Relaxed structures from a DFT study of an adlayer of atomic N on Si-terminated C49-TiSi2(021) (axes a < c < b)

They can include metastable forms and reference structures, such as a clean host or a free molecule. Learned potentials proposed many of the starting structures, and made any amorphous part.

A slab (N5Si60Ti30), relaxed in rev-vdW-DF2 with the first 50 atoms held:
95
Lattice="11.7086 0 0 -1.6479 11.592 0 0 0 22.5" pbc="T T F"
Si 1.822 2.099 6
Si 10.859 4.418 6
Si 8.188 6.736 6
Si 5.517 9.055 6
Si 2.845 11.373 6
Si 8.806 2.053 6.371
Si 6.135 4.371 6.371
Si 3.464 6.689 6.371
Si 0.793 9.008 6.371
Si 9.83 11.326 6.371
Ti 7.108 0.096 7.026
Ti 4.437 2.414 7.026
Ti 1.766 4.732 7.026
Ti -0.906 7.051 7.026
Ti 8.132 9.369 7.026
Ti 11.299 2.226 7.299
Ti 8.627 4.544 7.299
Ti 5.956 6.863 7.299
Ti 3.285 9.181 7.299
Ti 0.614 11.499 7.299
Si 9.6 0.269 7.954
Si 6.929 2.587 7.954
Si 4.258 4.906 7.954
Si 1.586 7.224 7.954
Si -1.085 9.543 7.954
Si 4.876 0.222 8.325
Si 2.205 2.541 8.325
Si -0.466 4.859 8.325
Si 8.571 7.177 8.325
Si 5.9 9.496 8.325
Si 0.732 0.844 9.162
Si 9.77 3.162 9.162
Si 7.098 5.481 9.162
Si 4.427 7.799 9.162
Si 1.756 10.117 9.162
Si 7.717 0.797 9.533
Si 5.045 3.115 9.533
Si 2.374 5.434 9.533
Si -0.297 7.752 9.533
Si 8.74 10.07 9.533
Ti 3.347 1.158 10.188
Ti 0.676 3.477 10.188
Ti 9.713 5.795 10.188
Ti 7.042 8.114 10.188
Ti 4.371 10.432 10.188
Ti 10.209 0.97 10.46
Ti 7.538 3.289 10.46
Ti 4.866 5.607 10.46
Ti 2.195 7.926 10.46
Ti -0.476 10.244 10.46
Si 0.501 5.973 11.091
Si 5.836 1.336 11.164
Si 3.175 3.666 11.167
Si 9.549 8.296 11.167
Si 6.867 10.603 11.164
Si 1.121 1.311 11.471
Si 10.186 3.642 11.498
Si 7.507 5.931 11.471
Si 4.822 8.272 11.487
Si 2.168 10.575 11.487
Si 8.723 1.957 12.34
Si 6.032 4.262 12.335
Si 3.406 6.567 12.334
Si 0.679 8.934 12.334
Si 9.736 11.209 12.335
Si 3.941 1.886 12.813
Si 1.258 4.172 12.792
Si 10.319 6.469 12.792
Si 7.678 8.804 12.813
Si 4.954 11.105 12.797
Ti 11.312 2.182 13.34
Ti 8.582 4.551 13.34
Ti 5.987 6.869 13.304
Ti 0.615 11.531 13.304
Ti 3.242 9.131 13.401
Ti 1.12 6.687 13.519
Ti 6.502 2.084 13.63
Ti 7.514 11.368 13.63
Ti 3.838 4.49 13.671
Ti 10.272 9.068 13.671
Si -0.526 4.79 14.333
Si 4.832 0.204 14.461
Si 2.156 2.55 14.472
Si 8.587 7.13 14.472
Si 5.888 9.45 14.461
Si 8.929 2.194 14.665
Si 6.255 4.588 14.744
Si 10.027 11.475 14.744
N 1.072 1.236 14.76
N 7.439 5.872 14.76
N 4.862 8.098 14.774
N 1.99 10.59 14.774
Si 3.608 6.877 14.95
N 2.157 7.881 14.907
Si 0.958 9.176 14.95

A slab (N8Si60Ti30), relaxed in rev-vdW-DF2 with the first 50 atoms held:
98
Lattice="11.7086 0 0 -1.6479 11.592 0 0 0 22.5" pbc="T T F"
Si 1.822 2.099 6
Si 10.859 4.418 6
Si 8.188 6.736 6
Si 5.517 9.055 6
Si 2.845 11.373 6
Si 8.806 2.053 6.371
Si 6.135 4.371 6.371
Si 3.464 6.689 6.371
Si 0.793 9.008 6.371
Si 9.83 11.326 6.371
Ti 7.108 0.096 7.026
Ti 4.437 2.414 7.026
Ti 1.766 4.732 7.026
Ti -0.906 7.051 7.026
Ti 8.132 9.369 7.026
Ti 11.299 2.226 7.299
Ti 8.627 4.544 7.299
Ti 5.956 6.863 7.299
Ti 3.285 9.181 7.299
Ti 0.614 11.499 7.299
Si 9.6 0.269 7.954
Si 6.929 2.587 7.954
Si 4.258 4.906 7.954
Si 1.586 7.224 7.954
Si -1.085 9.543 7.954
Si 4.876 0.222 8.325
Si 2.205 2.541 8.325
Si -0.466 4.859 8.325
Si 8.571 7.177 8.325
Si 5.9 9.496 8.325
Si 0.732 0.844 9.162
Si 9.77 3.162 9.162
Si 7.098 5.481 9.162
Si 4.427 7.799 9.162
Si 1.756 10.117 9.162
Si 7.717 0.797 9.533
Si 5.045 3.115 9.533
Si 2.374 5.434 9.533
Si -0.297 7.752 9.533
Si 8.74 10.07 9.533
Ti 3.347 1.158 10.188
Ti 0.676 3.477 10.188
Ti 9.713 5.795 10.188
Ti 7.042 8.114 10.188
Ti 4.371 10.432 10.188
Ti 10.209 0.97 10.46
Ti 7.538 3.289 10.46
Ti 4.866 5.607 10.46
Ti 2.195 7.926 10.46
Ti -0.476 10.244 10.46
Si 5.839 1.331 11.108
Si 0.496 5.965 11.118
Si 9.53 8.284 11.119
Si 3.187 3.68 11.177
Si 6.89 10.628 11.176
Si 1.138 1.292 11.468
Si 10.164 3.629 11.487
Si 7.505 5.937 11.487
Si 4.814 8.264 11.468
Si 2.162 10.585 11.476
Si 8.766 1.922 12.347
Si 6.012 4.313 12.346
Si 3.403 6.596 12.377
Si 0.717 8.92 12.351
Si 9.746 11.252 12.377
Si 3.945 1.899 12.785
Si 1.301 4.171 12.815
Si 10.299 6.468 12.758
Si 7.64 8.831 12.814
Si 5.019 11.127 12.785
Ti 11.349 2.24 13.309
Ti 5.964 6.914 13.31
Ti 8.587 4.497 13.392
Ti 3.292 9.169 13.352
Ti 0.6 11.509 13.352
Ti 6.497 2.089 13.512
Ti 1.132 6.698 13.563
Ti 10.168 9.018 13.562
Ti 3.901 4.527 13.723
Ti 7.627 11.453 13.723
Si 4.974 0.334 14.431
Si 2.208 2.555 14.524
Si -0.48 4.849 14.459
Si 8.562 7.162 14.456
Si 5.914 9.502 14.527
N 1.087 1.252 14.77
N 10.214 3.497 14.771
N 7.365 5.969 14.771
N 4.784 8.208 14.771
N 2.252 10.692 14.832
N 7.512 3.259 14.923
Si 1.148 9.418 14.904
Si 8.981 2.267 14.975
Si 6.323 4.573 14.975
Si 3.553 6.978 14.995
N 2.012 7.94 15.024
N -0.438 10.062 15.025
Si -1.606 11.454 14.995

A slab (N8Si60Ti30), relaxed in rev-vdW-DF2 with the first 50 atoms held:
98
Lattice="11.7086 0 0 -1.6479 11.592 0 0 0 22.5" pbc="T T F"
Si 1.822 2.099 6
Si 10.859 4.418 6
Si 8.188 6.736 6
Si 5.517 9.055 6
Si 2.845 11.373 6
Si 8.806 2.053 6.371
Si 6.135 4.371 6.371
Si 3.464 6.689 6.371
Si 0.793 9.008 6.371
Si 9.83 11.326 6.371
Ti 7.108 0.096 7.026
Ti 4.437 2.414 7.026
Ti 1.766 4.732 7.026
Ti -0.906 7.051 7.026
Ti 8.132 9.369 7.026
Ti 11.299 2.226 7.299
Ti 8.627 4.544 7.299
Ti 5.956 6.863 7.299
Ti 3.285 9.181 7.299
Ti 0.614 11.499 7.299
Si 9.6 0.269 7.954
Si 6.929 2.587 7.954
Si 4.258 4.906 7.954
Si 1.586 7.224 7.954
Si -1.085 9.543 7.954
Si 4.876 0.222 8.325
Si 2.205 2.541 8.325
Si -0.466 4.859 8.325
Si 8.571 7.177 8.325
Si 5.9 9.496 8.325
Si 0.732 0.844 9.162
Si 9.77 3.162 9.162
Si 7.098 5.481 9.162
Si 4.427 7.799 9.162
Si 1.756 10.117 9.162
Si 7.717 0.797 9.533
Si 5.045 3.115 9.533
Si 2.374 5.434 9.533
Si -0.297 7.752 9.533
Si 8.74 10.07 9.533
Ti 3.347 1.158 10.188
Ti 0.676 3.477 10.188
Ti 9.713 5.795 10.188
Ti 7.042 8.114 10.188
Ti 4.371 10.432 10.188
Ti 10.209 0.97 10.46
Ti 7.538 3.289 10.46
Ti 4.866 5.607 10.46
Ti 2.195 7.926 10.46
Ti -0.476 10.244 10.46
Si 0.49 5.972 11.117
Si 9.528 8.28 11.115
Si 6.867 10.6 11.117
Si 5.863 1.346 11.164
Si 3.179 3.676 11.165
Si 1.135 1.315 11.465
Si 10.18 3.62 11.485
Si 7.502 5.946 11.472
Si 4.823 8.27 11.485
Si 2.165 10.582 11.464
Si 6.05 4.274 12.339
Si 8.748 1.966 12.378
Si 3.387 6.62 12.377
Si 0.701 8.944 12.369
Si 9.78 11.226 12.37
Si 4.011 1.922 12.798
Si 1.264 4.201 12.78
Si 10.291 6.477 12.758
Si 7.636 8.782 12.758
Si 5.005 11.116 12.78
Ti 8.614 4.55 13.318
Ti 5.964 6.851 13.318
Ti 0.65 11.541 13.317
Ti 11.308 2.2 13.372
Ti 3.258 9.187 13.371
Ti 1.099 6.722 13.563
Ti 10.165 9.014 13.574
Ti 7.524 11.307 13.563
Ti 6.614 2.123 13.665
Ti 3.843 4.529 13.665
Si 4.995 0.335 14.466
Si 2.3 2.674 14.465
Si -0.524 4.852 14.466
Si 8.556 7.16 14.459
Si 5.9 9.439 14.467
N 1.268 1.366 14.802
N 10.098 3.549 14.782
Si 6.304 4.566 14.755
N 7.448 5.885 14.768
N 4.764 8.179 14.781
N 2.199 10.722 14.802
Si 0.18 0.061 14.882
Si 1.06 9.46 14.882
N 10.31 0.759 15.018
Si 9.106 2.118 14.991
Si 3.488 6.994 14.989
N 1.972 7.995 15.017
N -0.543 10.166 15.067

A slab (N8Si60Ti30), relaxed in rev-vdW-DF2 with the first 50 atoms held:
98
Lattice="11.7086 0 0 -1.6479 11.592 0 0 0 22.5" pbc="T T F"
Si 1.822 2.099 6
Si 10.859 4.418 6
Si 8.188 6.736 6
Si 5.517 9.055 6
Si 2.845 11.373 6
Si 8.806 2.053 6.371
Si 6.135 4.371 6.371
Si 3.464 6.689 6.371
Si 0.793 9.008 6.371
Si 9.83 11.326 6.371
Ti 7.108 0.096 7.026
Ti 4.437 2.414 7.026
Ti 1.766 4.732 7.026
Ti -0.906 7.051 7.026
Ti 8.132 9.369 7.026
Ti 11.299 2.226 7.299
Ti 8.627 4.544 7.299
Ti 5.956 6.863 7.299
Ti 3.285 9.181 7.299
Ti 0.614 11.499 7.299
Si 9.6 0.269 7.954
Si 6.929 2.587 7.954
Si 4.258 4.906 7.954
Si 1.586 7.224 7.954
Si -1.085 9.543 7.954
Si 4.876 0.222 8.325
Si 2.205 2.541 8.325
Si -0.466 4.859 8.325
Si 8.571 7.177 8.325
Si 5.9 9.496 8.325
Si 0.732 0.844 9.162
Si 9.77 3.162 9.162
Si 7.098 5.481 9.162
Si 4.427 7.799 9.162
Si 1.756 10.117 9.162
Si 7.717 0.797 9.533
Si 5.045 3.115 9.533
Si 2.374 5.434 9.533
Si -0.297 7.752 9.533
Si 8.74 10.07 9.533
Ti 3.347 1.158 10.188
Ti 0.676 3.477 10.188
Ti 9.713 5.795 10.188
Ti 7.042 8.114 10.188
Ti 4.371 10.432 10.188
Ti 10.209 0.97 10.46
Ti 7.538 3.289 10.46
Ti 4.866 5.607 10.46
Ti 2.195 7.926 10.46
Ti -0.476 10.244 10.46
Si 3.166 3.673 11.146
Si 0.487 5.962 11.116
Si 9.532 8.288 11.102
Si 5.86 1.339 11.161
Si 6.869 10.621 11.191
Si 1.114 1.285 11.47
Si 10.193 3.617 11.482
Si 7.515 5.96 11.501
Si 4.808 8.252 11.485
Si 2.169 10.562 11.452
Si 8.747 1.989 12.323
Si 6.065 4.279 12.345
Si 0.688 8.918 12.345
Si 3.357 6.578 12.366
Si 9.728 11.204 12.413
Si 3.971 1.893 12.736
Si 1.253 4.168 12.797
Si 10.269 6.439 12.765
Si 7.642 8.817 12.831
Si 4.918 11.063 12.756
Ti 5.921 6.895 13.326
Ti 0.672 11.494 13.277
Ti 11.286 2.146 13.388
Ti 8.64 4.481 13.353
Ti 3.228 9.138 13.366
Ti 3.849 4.463 13.644
Ti 1.068 6.713 13.558
Ti 10.182 8.959 13.576
Ti 6.611 2.049 13.716
Ti 7.342 11.581 13.785
Si 8.509 7.071 14.319
Si 4.88 0.29 14.407
Si 2.373 2.647 14.507
Si -0.538 4.82 14.484
Si 5.865 9.421 14.483
N 10.083 3.455 14.731
Si 6.276 4.547 14.658
N 1.391 1.314 14.831
N 4.735 8.134 14.77
N 2.14 10.64 14.773
Si 0.328 0.011 14.932
N 7.993 1.379 14.934
Si 1.016 9.367 14.857
Si 3.471 6.944 15.041
N 1.962 7.935 15.022
N 10.48 0.653 15.105
N -0.57 10.058 15.126
Si 9.447 2.018 15.571

A slab (N10Si60Ti30), relaxed in rev-vdW-DF2 with the first 50 atoms held:
100
Lattice="11.7086 0 0 -1.6479 11.592 0 0 0 22.5" pbc="T T F"
Si 1.822 2.099 6
Si 10.859 4.418 6
Si 8.188 6.736 6
Si 5.517 9.055 6
Si 2.845 11.373 6
Si 8.806 2.053 6.371
Si 6.135 4.371 6.371
Si 3.464 6.689 6.371
Si 0.793 9.008 6.371
Si 9.83 11.326 6.371
Ti 7.108 0.096 7.026
Ti 4.437 2.414 7.026
Ti 1.766 4.732 7.026
Ti -0.906 7.051 7.026
Ti 8.132 9.369 7.026
Ti 11.299 2.226 7.299
Ti 8.627 4.544 7.299
Ti 5.956 6.863 7.299
Ti 3.285 9.181 7.299
Ti 0.614 11.499 7.299
Si 9.6 0.269 7.954
Si 6.929 2.587 7.954
Si 4.258 4.906 7.954
Si 1.586 7.224 7.954
Si -1.085 9.543 7.954
Si 4.876 0.222 8.325
Si 2.205 2.541 8.325
Si -0.466 4.859 8.325
Si 8.571 7.177 8.325
Si 5.9 9.496 8.325
Si 0.732 0.844 9.162
Si 9.77 3.162 9.162
Si 7.098 5.481 9.162
Si 4.427 7.799 9.162
Si 1.756 10.117 9.162
Si 7.717 0.797 9.533
Si 5.045 3.115 9.533
Si 2.374 5.434 9.533
Si -0.297 7.752 9.533
Si 8.74 10.07 9.533
Ti 3.347 1.158 10.188
Ti 0.676 3.477 10.188
Ti 9.713 5.795 10.188
Ti 7.042 8.114 10.188
Ti 4.371 10.432 10.188
Ti 10.209 0.97 10.46
Ti 7.538 3.289 10.46
Ti 4.866 5.607 10.46
Ti 2.195 7.926 10.46
Ti -0.476 10.244 10.46
Si 5.828 1.333 11.126
Si 3.171 3.645 11.102
Si 6.861 10.607 11.119
Si 0.514 5.989 11.158
Si 9.551 8.293 11.183
Si 1.106 1.285 11.487
Si 10.155 3.621 11.458
Si 7.492 5.937 11.475
Si 4.822 8.251 11.49
Si 2.151 10.601 11.47
Si 8.716 1.954 12.312
Si 0.778 8.934 12.328
Si 6.072 4.242 12.369
Si 3.36 6.618 12.383
Si 9.722 11.21 12.426
Si 1.273 4.191 12.749
Si 3.966 1.828 12.781
Si 10.337 6.412 12.766
Si 7.644 8.867 12.8
Si 4.91 11.069 12.777
Ti 11.235 2.246 13.34
Ti 8.607 4.512 13.349
Ti 5.96 6.827 13.373
Ti 3.249 9.192 13.359
Ti 0.582 11.462 13.382
Ti 3.824 4.405 13.525
Ti 6.578 1.99 13.6
Ti 7.38 11.432 13.615
Ti 1.138 6.821 13.725
Ti -1.227 8.923 13.761
Si 8.65 7.281 14.383
Si 4.849 0.194 14.49
Si 2.313 2.714 14.465
Si -0.474 4.807 14.515
Si 5.854 9.499 14.509
N 10.067 3.548 14.7
N 2.056 10.468 14.733
N 7.606 6.037 14.837
N 4.73 8.204 14.752
N 1.15 1.576 14.861
Si 8.918 2.235 14.894
N 0.352 8.135 14.909
Si 0.033 0.327 14.968
Si 6.526 4.748 14.953
N 4.944 5.408 15.031
Si 3.764 6.766 15.047
N 10.134 0.887 15.08
N 7.401 3.27 15.056
N -0.765 10.464 15.091
Si 0.731 9.65 15.605

A slab (N10Si60Ti30), relaxed in rev-vdW-DF2 with the first 50 atoms held:
100
Lattice="11.7086 0 0 -1.6479 11.592 0 0 0 22.5" pbc="T T F"
Si 1.822 2.099 6
Si 10.859 4.418 6
Si 8.188 6.736 6
Si 5.517 9.055 6
Si 2.845 11.373 6
Si 8.806 2.053 6.371
Si 6.135 4.371 6.371
Si 3.464 6.689 6.371
Si 0.793 9.008 6.371
Si 9.83 11.326 6.371
Ti 7.108 0.096 7.026
Ti 4.437 2.414 7.026
Ti 1.766 4.732 7.026
Ti -0.906 7.051 7.026
Ti 8.132 9.369 7.026
Ti 11.299 2.226 7.299
Ti 8.627 4.544 7.299
Ti 5.956 6.863 7.299
Ti 3.285 9.181 7.299
Ti 0.614 11.499 7.299
Si 9.6 0.269 7.954
Si 6.929 2.587 7.954
Si 4.258 4.906 7.954
Si 1.586 7.224 7.954
Si -1.085 9.543 7.954
Si 4.876 0.222 8.325
Si 2.205 2.541 8.325
Si -0.466 4.859 8.325
Si 8.571 7.177 8.325
Si 5.9 9.496 8.325
Si 0.732 0.844 9.162
Si 9.77 3.162 9.162
Si 7.098 5.481 9.162
Si 4.427 7.799 9.162
Si 1.756 10.117 9.162
Si 7.717 0.797 9.533
Si 5.045 3.115 9.533
Si 2.374 5.434 9.533
Si -0.297 7.752 9.533
Si 8.74 10.07 9.533
Ti 3.347 1.158 10.188
Ti 0.676 3.477 10.188
Ti 9.713 5.795 10.188
Ti 7.042 8.114 10.188
Ti 4.371 10.432 10.188
Ti 10.209 0.97 10.46
Ti 7.538 3.289 10.46
Ti 4.866 5.607 10.46
Ti 2.195 7.926 10.46
Ti -0.476 10.244 10.46
Si 5.831 1.337 11.123
Si 0.53 5.937 11.077
Si 6.858 10.598 11.108
Si 3.174 3.675 11.198
Si 9.51 8.355 11.216
Si 1.128 1.302 11.466
Si 10.187 3.607 11.462
Si 7.484 5.911 11.495
Si 4.823 8.274 11.488
Si 2.141 10.569 11.482
Si 8.719 1.9 12.326
Si 3.419 6.565 12.339
Si 6.032 4.292 12.401
Si 0.639 8.939 12.367
Si 9.753 11.24 12.393
Si 10.458 6.669 12.615
Si 4.955 11.108 12.733
Si 3.948 1.876 12.818
Si 1.278 4.208 12.782
Si 7.593 8.766 12.791
Ti 8.592 4.332 13.243
Ti 11.318 2.216 13.347
Ti 0.616 11.563 13.331
Ti 5.938 6.879 13.358
Ti 3.225 9.151 13.382
Ti 1.176 6.713 13.508
Ti 6.456 2.048 13.566
Ti 7.484 11.306 13.572
Ti 3.895 4.508 13.719
N 9.538 5.979 14.016
Ti 10.218 9.299 14.052
Si 4.96 0.218 14.501
Si 2.219 2.634 14.499
Si 5.826 9.549 14.511
Si -0.633 5.211 14.637
Si 8.29 7.062 14.631
N 1.118 1.335 14.771
N 10.488 3.603 14.811
N 4.768 8.229 14.75
N 2.077 10.65 14.766
N 7.659 3.229 14.938
N 2.127 7.904 14.929
N 10.007 0.958 15.009
Si 9.224 2.491 14.956
Si 6.33 4.516 15.027
Si 3.613 6.93 14.989
Si 1.03 9.277 15
Si 11.612 0.128 15.068
N 6.978 6.111 15.133
N 9.111 8.426 15.192

A slab (N10Si60Ti30), relaxed in rev-vdW-DF2 with the first 50 atoms held:
100
Lattice="11.7086 0 0 -1.6479 11.592 0 0 0 22.5" pbc="T T F"
Si 1.822 2.099 6
Si 10.859 4.418 6
Si 8.188 6.736 6
Si 5.517 9.055 6
Si 2.845 11.373 6
Si 8.806 2.053 6.371
Si 6.135 4.371 6.371
Si 3.464 6.689 6.371
Si 0.793 9.008 6.371
Si 9.83 11.326 6.371
Ti 7.108 0.096 7.026
Ti 4.437 2.414 7.026
Ti 1.766 4.732 7.026
Ti -0.906 7.051 7.026
Ti 8.132 9.369 7.026
Ti 11.299 2.226 7.299
Ti 8.627 4.544 7.299
Ti 5.956 6.863 7.299
Ti 3.285 9.181 7.299
Ti 0.614 11.499 7.299
Si 9.6 0.269 7.954
Si 6.929 2.587 7.954
Si 4.258 4.906 7.954
Si 1.586 7.224 7.954
Si -1.085 9.543 7.954
Si 4.876 0.222 8.325
Si 2.205 2.541 8.325
Si -0.466 4.859 8.325
Si 8.571 7.177 8.325
Si 5.9 9.496 8.325
Si 0.732 0.844 9.162
Si 9.77 3.162 9.162
Si 7.098 5.481 9.162
Si 4.427 7.799 9.162
Si 1.756 10.117 9.162
Si 7.717 0.797 9.533
Si 5.045 3.115 9.533
Si 2.374 5.434 9.533
Si -0.297 7.752 9.533
Si 8.74 10.07 9.533
Ti 3.347 1.158 10.188
Ti 0.676 3.477 10.188
Ti 9.713 5.795 10.188
Ti 7.042 8.114 10.188
Ti 4.371 10.432 10.188
Ti 10.209 0.97 10.46
Ti 7.538 3.289 10.46
Ti 4.866 5.607 10.46
Ti 2.195 7.926 10.46
Ti -0.476 10.244 10.46
Si 5.842 1.328 11.118
Si 3.179 3.653 11.108
Si 9.528 8.29 11.115
Si 6.857 10.596 11.129
Si 0.508 5.978 11.151
Si 1.124 1.312 11.465
Si 10.176 3.617 11.46
Si 7.503 5.937 11.486
Si 4.801 8.265 11.524
Si 2.155 10.559 11.495
Si 8.75 1.952 12.316
Si 0.683 8.921 12.345
Si 6.087 4.252 12.386
Si 3.377 6.609 12.381
Si 9.725 11.248 12.39
Si 4.001 1.885 12.746
Si 1.281 4.165 12.761
Si 10.363 6.493 12.769
Si 7.618 8.828 12.773
Si 4.911 11.039 12.782
Ti 8.656 4.499 13.343
Ti 0.597 11.526 13.313
Ti 11.284 2.215 13.353
Ti 5.959 6.797 13.397
Ti 3.808 4.438 13.549
Ti 10.19 9.046 13.549
Ti 3.121 9.152 13.528
Ti 6.627 1.998 13.589
Ti 7.406 11.42 13.61
Ti 1.238 6.738 13.693
Si 4.969 0.364 14.474
Si 2.332 2.659 14.461
Si -0.459 4.842 14.469
Si 8.69 7.328 14.452
Si 5.825 9.43 14.504
N 10.15 3.532 14.713
N 1.241 1.415 14.799
N 7.706 6.028 14.843
N 4.691 8.126 14.787
N 2.115 10.815 14.841
Si 0.105 0.166 14.9
Si 8.998 2.208 14.893
N 10.238 0.843 15.042
Si 6.651 4.728 14.982
N 1.616 8.159 14.976
N 7.491 3.248 15.062
N 5.077 5.348 15.062
Si 3.849 6.615 15.123
N -0.669 10.266 15.1
Si 0.94 9.665 15.196

A slab (N10Si60Ti30), relaxed in rev-vdW-DF2 with the first 50 atoms held:
100
Lattice="11.7086 0 0 -1.6479 11.592 0 0 0 22.5" pbc="T T F"
Si 1.822 2.099 6
Si 10.859 4.418 6
Si 8.188 6.736 6
Si 5.517 9.055 6
Si 2.845 11.373 6
Si 8.806 2.053 6.371
Si 6.135 4.371 6.371
Si 3.464 6.689 6.371
Si 0.793 9.008 6.371
Si 9.83 11.326 6.371
Ti 7.108 0.096 7.026
Ti 4.437 2.414 7.026
Ti 1.766 4.732 7.026
Ti -0.906 7.051 7.026
Ti 8.132 9.369 7.026
Ti 11.299 2.226 7.299
Ti 8.627 4.544 7.299
Ti 5.956 6.863 7.299
Ti 3.285 9.181 7.299
Ti 0.614 11.499 7.299
Si 9.6 0.269 7.954
Si 6.929 2.587 7.954
Si 4.258 4.906 7.954
Si 1.586 7.224 7.954
Si -1.085 9.543 7.954
Si 4.876 0.222 8.325
Si 2.205 2.541 8.325
Si -0.466 4.859 8.325
Si 8.571 7.177 8.325
Si 5.9 9.496 8.325
Si 0.732 0.844 9.162
Si 9.77 3.162 9.162
Si 7.098 5.481 9.162
Si 4.427 7.799 9.162
Si 1.756 10.117 9.162
Si 7.717 0.797 9.533
Si 5.045 3.115 9.533
Si 2.374 5.434 9.533
Si -0.297 7.752 9.533
Si 8.74 10.07 9.533
Ti 3.347 1.158 10.188
Ti 0.676 3.477 10.188
Ti 9.713 5.795 10.188
Ti 7.042 8.114 10.188
Ti 4.371 10.432 10.188
Ti 10.209 0.97 10.46
Ti 7.538 3.289 10.46
Ti 4.866 5.607 10.46
Ti 2.195 7.926 10.46
Ti -0.476 10.244 10.46
Si 5.842 1.328 11.119
Si 3.18 3.654 11.107
Si 9.528 8.29 11.113
Si 6.857 10.596 11.129
Si 0.507 5.978 11.15
Si 1.124 1.313 11.463
Si 10.177 3.618 11.459
Si 7.503 5.937 11.485
Si 4.803 8.264 11.522
Si 2.159 10.563 11.495
Si 8.751 1.954 12.315
Si 6.088 4.252 12.386
Si 3.378 6.609 12.379
Si 0.686 8.928 12.352
Si 9.726 11.25 12.387
Si 4.002 1.89 12.746
Si 1.282 4.164 12.761
Si 10.363 6.497 12.768
Si 7.619 8.829 12.773
Si 4.915 11.041 12.782
Ti 8.657 4.503 13.342
Ti 0.597 11.534 13.309
Ti 11.287 2.215 13.353
Ti 5.958 6.8 13.396
Ti 3.808 4.441 13.548
Ti 10.186 9.05 13.546
Ti 3.142 9.148 13.518
Ti 6.628 1.999 13.589
Ti 7.41 11.424 13.608
Ti 1.24 6.741 13.693
Si 4.965 0.363 14.47
Si 2.332 2.663 14.465
Si -0.458 4.844 14.466
Si 8.695 7.328 14.454
Si 5.831 9.432 14.503
N 10.152 3.533 14.711
N 1.242 1.418 14.796
N 7.71 6.027 14.842
N 4.699 8.127 14.786
N 2.117 10.817 14.85
Si 0.108 0.168 14.905
Si 9.001 2.211 14.892
N 10.241 0.845 15.044
Si 6.652 4.73 14.978
N 1.625 8.147 14.985
N 7.492 3.249 15.061
N 5.079 5.351 15.059
Si 3.849 6.618 15.122
Si 0.937 9.657 15.136
N -0.672 10.265 15.104

A slab (N13Si60Ti30), relaxed in rev-vdW-DF2 with the first 50 atoms held:
103
Lattice="11.7086 0 0 -1.6479 11.592 0 0 0 22.5" pbc="T T F"
Si 1.822 2.099 6
Si 10.859 4.418 6
Si 8.188 6.736 6
Si 5.517 9.055 6
Si 2.845 11.373 6
Si 8.806 2.053 6.371
Si 6.135 4.371 6.371
Si 3.464 6.689 6.371
Si 0.793 9.008 6.371
Si 9.83 11.326 6.371
Ti 7.108 0.096 7.026
Ti 4.437 2.414 7.026
Ti 1.766 4.732 7.026
Ti -0.906 7.051 7.026
Ti 8.132 9.369 7.026
Ti 11.299 2.226 7.299
Ti 8.627 4.544 7.299
Ti 5.956 6.863 7.299
Ti 3.285 9.181 7.299
Ti 0.614 11.499 7.299
Si 9.6 0.269 7.954
Si 6.929 2.587 7.954
Si 4.258 4.906 7.954
Si 1.586 7.224 7.954
Si -1.085 9.543 7.954
Si 4.876 0.222 8.325
Si 2.205 2.541 8.325
Si -0.466 4.859 8.325
Si 8.571 7.177 8.325
Si 5.9 9.496 8.325
Si 0.732 0.844 9.162
Si 9.77 3.162 9.162
Si 7.098 5.481 9.162
Si 4.427 7.799 9.162
Si 1.756 10.117 9.162
Si 7.717 0.797 9.533
Si 5.045 3.115 9.533
Si 2.374 5.434 9.533
Si -0.297 7.752 9.533
Si 8.74 10.07 9.533
Ti 3.347 1.158 10.188
Ti 0.676 3.477 10.188
Ti 9.713 5.795 10.188
Ti 7.042 8.114 10.188
Ti 4.371 10.432 10.188
Ti 10.209 0.97 10.46
Ti 7.538 3.289 10.46
Ti 4.866 5.607 10.46
Ti 2.195 7.926 10.46
Ti -0.476 10.244 10.46
Si 0.486 5.961 11.115
Si 9.513 8.287 11.121
Si 6.878 10.581 11.11
Si 5.826 1.394 11.212
Si 3.161 3.691 11.18
Si 1.169 1.283 11.433
Si 2.148 10.601 11.42
Si 10.179 3.593 11.489
Si 4.782 8.254 11.486
Si 7.472 5.972 11.626
Si 9.745 11.182 12.332
Si 8.734 1.894 12.385
Si 3.271 6.611 12.426
Si 0.715 8.926 12.36
Si 6.052 4.335 12.462
Si 10.323 6.426 12.589
Si 1.279 4.167 12.725
Si 5.014 11.171 12.711
Si 3.892 1.901 12.75
Si 7.556 8.72 12.976
Ti 11.368 2.095 13.21
Ti 8.6 4.327 13.345
Ti 3.218 9.296 13.266
Ti 0.664 11.508 13.284
Ti 5.612 6.927 13.533
Ti 0.968 6.682 13.599
Ti 10.131 8.967 13.559
Ti 7.511 11.313 13.587
Ti 3.825 4.363 13.736
Ti 6.399 2.446 14.187
Si 4.904 0.3 14.325
N 8.64 8.08 14.359
Si 5.833 9.666 14.505
N 1.284 1.275 14.636
Si 10.964 5.093 14.752
Si 0.98 9.433 14.829
N 2.152 10.672 14.761
Si -1.475 11.588 14.837
Si 8.215 6.512 14.856
N 4.583 8.566 14.864
N 8.123 2.732 14.964
Si 1.387 2.978 15.025
N 10.302 0.654 15.109
Si 9.735 2.287 15.126
N 11.186 3.309 15.112
Si 3.376 7.411 15.068
N -0.588 10.12 15.081
N 5.244 3.569 15.208
N 9.304 5.289 15.185
N 1.761 7.93 15.172
N 3.936 5.855 15.326
N 6.627 6.346 15.371
Si 5.465 5.171 15.646
